Relaxed surfaces of AsHf4N4Br2 (R-3m)

Miller indices refer to the conventional cell with roughly a = 3.6 Å, c = 50.6 Å. A slab's termination, or an adsorbate's site, needn't be the most stable one. Unless it was free, the lattice is the bulk crystal's, which may come from another functional.

A (0001) slab (1 As, 2 Br, 4 Hf and 4 N atoms), relaxed in r2SCAN+D4:
11
Lattice="3.5727 0 0 -1.7863 3.094 0 0 0 28.5068" pbc="T T F"
Br 0 0 7.498
Hf 0 2.063 9.487
N 1.786 1.031 9.923
N 0 2.063 11.663
Hf 1.786 1.031 12.098
As 0 0 14.253
Hf 0 2.063 16.408
N 1.786 1.031 16.843
N 0 2.063 18.584
Hf 1.786 1.031 19.02
Br 0 0 21.009
